Relaxed surfaces of SnMo6Se8 (R-3)

Miller indices refer to the conventional cell with roughly a = 9.6 Å, c = 11.9 Å. A slab's termination, or an adsorbate's site, needn't be the most stable one. Unless it was free, the lattice is the bulk crystal's, which may come from another functional.

A (10-11) slab with C added as an adsorbate (1 C, 24 Mo, 32 Se and 4 Sn atoms), relaxed in RPBE with the first 45 atoms held:
61
Lattice="6.9351 0 0 0.0737 13.87 0 0 0 28.4498" pbc="T T F"
Sn 6.455 0.344 6.536
Se 5.126 2.81 6.815
Se 5.139 9.672 6.884
Se 1.703 1.74 7.611
Se 1.677 8.674 7.653
Mo 3.018 10.781 7.736
Mo 2.958 3.935 7.776
Se 4.331 6.098 7.828
Se 4.321 13.037 7.819
Se 0.9 5.145 8.643
Se 0.946 12.084 8.593
Mo 3.899 1.718 8.957
Mo 3.926 8.656 8.954
Mo 5.299 4.02 9.102
Mo 5.336 10.955 9.102
Mo 1.71 2.952 9.912
Mo 1.746 9.887 9.912
Mo 3.112 5.283 10.043
Mo 3.149 12.218 10.043
Se 6.105 1.81 10.35
Se 6.142 8.745 10.35
Se 2.656 0.889 11.187
Se 2.693 7.824 11.187
Mo 4.048 3.09 11.302
Se 5.315 5.287 11.299
Mo 4.085 10.025 11.302
Se 5.352 12.222 11.299
Se 1.843 4.343 12.113
Se 1.88 11.278 12.113
Sn 0.037 0.037 12.975
Sn 0.074 6.972 12.975
Se 5.203 2.666 13.837
Se 5.24 9.601 13.837
Mo 2.998 3.918 14.648
Mo 3.035 10.853 14.648
Se 1.731 1.721 14.651
Se 1.767 8.656 14.651
Se 4.389 6.119 14.762
Se 4.426 13.054 14.762
Se 0.94 5.198 15.599
Se 0.977 12.133 15.599
Mo 3.934 1.726 15.906
Mo 3.971 8.661 15.906
Mo 5.336 4.056 16.037
Mo 5.373 10.991 16.037
Mo 1.688 2.875 16.924
Mo 1.807 9.911 16.855
Mo 3.191 5.349 16.963
Mo 3.216 12.191 16.98
Se 6.23 8.778 17.203
Se 6.125 1.846 17.31
Se 2.733 0.774 18.019
Mo 4.061 2.992 18.229
Se 2.822 7.816 18.205
Mo 4.151 10.04 18.184
Se 5.448 12.196 18.32
C 2.312 4.459 18.374
Se 5.39 5.198 18.358
Se 2.089 11.239 19.196
Sn 0.631 8.958 19.63
Se 1.763 3.358 19.69

A (10-11) slab with O added as an adsorbate (24 Mo, 1 O, 32 Se and 4 Sn atoms), relaxed in RPBE with the first 45 atoms held:
61
Lattice="6.9351 0 0 0.0737 13.87 0 0 0 28.4498" pbc="T T F"
Sn 6.455 0.344 6.536
Se 5.126 2.81 6.815
Se 5.139 9.672 6.884
Se 1.703 1.74 7.611
Se 1.677 8.674 7.653
Mo 3.018 10.781 7.736
Mo 2.958 3.935 7.776
Se 4.331 6.098 7.828
Se 4.321 13.037 7.819
Se 0.9 5.145 8.643
Se 0.946 12.084 8.593
Mo 3.899 1.718 8.957
Mo 3.926 8.656 8.954
Mo 5.299 4.02 9.102
Mo 5.336 10.955 9.102
Mo 1.71 2.952 9.912
Mo 1.746 9.887 9.912
Mo 3.112 5.283 10.043
Mo 3.149 12.218 10.043
Se 6.105 1.81 10.35
Se 6.142 8.745 10.35
Se 2.656 0.889 11.187
Se 2.693 7.824 11.187
Mo 4.048 3.09 11.302
Se 5.315 5.287 11.299
Mo 4.085 10.025 11.302
Se 5.352 12.222 11.299
Se 1.843 4.343 12.113
Se 1.88 11.278 12.113
Sn 0.037 0.037 12.975
Sn 0.074 6.972 12.975
Se 5.203 2.666 13.837
Se 5.24 9.601 13.837
Mo 2.998 3.918 14.648
Mo 3.035 10.853 14.648
Se 1.731 1.721 14.651
Se 1.767 8.656 14.651
Se 4.389 6.119 14.762
Se 4.426 13.054 14.762
Se 0.94 5.198 15.599
Se 0.977 12.133 15.599
Mo 3.934 1.726 15.906
Mo 3.971 8.661 15.906
Mo 5.336 4.056 16.037
Mo 5.373 10.991 16.037
Mo 1.71 3.003 16.832
Mo 1.793 9.905 16.831
Mo 3.159 5.31 16.993
Mo 3.151 12.242 17.013
Se 6.251 8.737 17.177
Se 6.12 1.877 17.339
Se 2.678 0.918 18.09
Se 2.819 7.878 18.137
Se 5.409 12.425 18.08
Mo 4.035 3.121 18.184
Se 5.374 5.253 18.317
Mo 4.169 10.063 18.294
Se 1.928 4.299 19.039
Se 1.971 11.18 19.13
Sn 6.89 9.133 19.934
O 5.131 10.172 20.01

A (10-11) slab with O added as an adsorbate (24 Mo, 1 O, 32 Se and 4 Sn atoms), relaxed in RPBE with the first 45 atoms held:
61
Lattice="6.9351 0 0 0.0737 13.87 0 0 0 28.4498" pbc="T T F"
Sn 6.455 0.344 6.536
Se 5.126 2.81 6.815
Se 5.139 9.672 6.884
Se 1.703 1.74 7.611
Se 1.677 8.674 7.653
Mo 3.018 10.781 7.736
Mo 2.958 3.935 7.776
Se 4.331 6.098 7.828
Se 4.321 13.037 7.819
Se 0.9 5.145 8.643
Se 0.946 12.084 8.593
Mo 3.899 1.718 8.957
Mo 3.926 8.656 8.954
Mo 5.299 4.02 9.102
Mo 5.336 10.955 9.102
Mo 1.71 2.952 9.912
Mo 1.746 9.887 9.912
Mo 3.112 5.283 10.043
Mo 3.149 12.218 10.043
Se 6.105 1.81 10.35
Se 6.142 8.745 10.35
Se 2.656 0.889 11.187
Se 2.693 7.824 11.187
Mo 4.048 3.09 11.302
Se 5.315 5.287 11.299
Mo 4.085 10.025 11.302
Se 5.352 12.222 11.299
Se 1.843 4.343 12.113
Se 1.88 11.278 12.113
Sn 0.037 0.037 12.975
Sn 0.074 6.972 12.975
Se 5.203 2.666 13.837
Se 5.24 9.601 13.837
Mo 2.998 3.918 14.648
Mo 3.035 10.853 14.648
Se 1.731 1.721 14.651
Se 1.767 8.656 14.651
Se 4.389 6.119 14.762
Se 4.426 13.054 14.762
Se 0.94 5.198 15.599
Se 0.977 12.133 15.599
Mo 3.934 1.726 15.906
Mo 3.971 8.661 15.906
Mo 5.336 4.056 16.037
Mo 5.373 10.991 16.037
Mo 1.718 2.971 16.834
Mo 1.84 9.946 16.845
Mo 3.142 5.288 16.988
Mo 3.232 12.203 16.997
Se 6.225 8.785 17.183
Se 6.139 1.853 17.303
Se 2.689 0.9 18.096
Se 2.759 7.889 18.127
Mo 4.082 3.071 18.162
Se 5.334 5.285 18.338
Se 5.391 12.144 18.346
Mo 4.456 9.801 18.753
Se 1.915 4.164 19.13
Se 2.213 11.131 19.075
Sn 0.582 6.549 19.531
O 5.189 9.22 20.183

A (10-11) slab (24 Mo, 32 Se and 4 Sn atoms), relaxed in RPBE with the first 45 atoms held:
60
Lattice="6.9351 0 0 0.0737 13.87 0 0 0 28.4498" pbc="T T F"
Sn 6.455 0.344 6.536
Se 5.126 2.81 6.815
Se 5.139 9.672 6.884
Se 1.703 1.74 7.611
Se 1.677 8.674 7.653
Mo 3.018 10.781 7.736
Mo 2.958 3.935 7.776
Se 4.331 6.098 7.828
Se 4.321 13.037 7.819
Se 0.9 5.145 8.643
Se 0.946 12.084 8.593
Mo 3.899 1.718 8.957
Mo 3.926 8.656 8.954
Mo 5.299 4.02 9.102
Mo 5.336 10.955 9.102
Mo 1.71 2.952 9.912
Mo 1.746 9.887 9.912
Mo 3.112 5.283 10.043
Mo 3.149 12.218 10.043
Se 6.105 1.81 10.35
Se 6.142 8.745 10.35
Se 2.656 0.889 11.187
Se 2.693 7.824 11.187
Mo 4.048 3.09 11.302
Se 5.315 5.287 11.299
Mo 4.085 10.025 11.302
Se 5.352 12.222 11.299
Se 1.843 4.343 12.113
Se 1.88 11.278 12.113
Sn 0.037 0.037 12.975
Sn 0.074 6.972 12.975
Se 5.203 2.666 13.837
Se 5.24 9.601 13.837
Mo 2.998 3.918 14.648
Mo 3.035 10.853 14.648
Se 1.731 1.721 14.651
Se 1.767 8.656 14.651
Se 4.389 6.119 14.762
Se 4.426 13.054 14.762
Se 0.94 5.198 15.599
Se 0.977 12.133 15.599
Mo 3.934 1.726 15.906
Mo 3.971 8.661 15.906
Mo 5.336 4.056 16.037
Mo 5.373 10.991 16.037
Mo 1.717 2.974 16.828
Mo 1.767 9.938 16.839
Mo 3.138 5.284 16.99
Mo 3.193 12.226 16.993
Se 6.134 1.862 17.313
Se 6.166 8.792 17.359
Se 2.692 0.909 18.114
Se 2.781 7.846 18.122
Mo 4.068 3.071 18.169
Mo 4.09 10.097 18.208
Se 5.331 5.264 18.339
Se 5.434 12.206 18.295
Se 1.894 4.187 19.12
Se 1.97 11.215 19.059
Sn 0.58 6.663 19.408
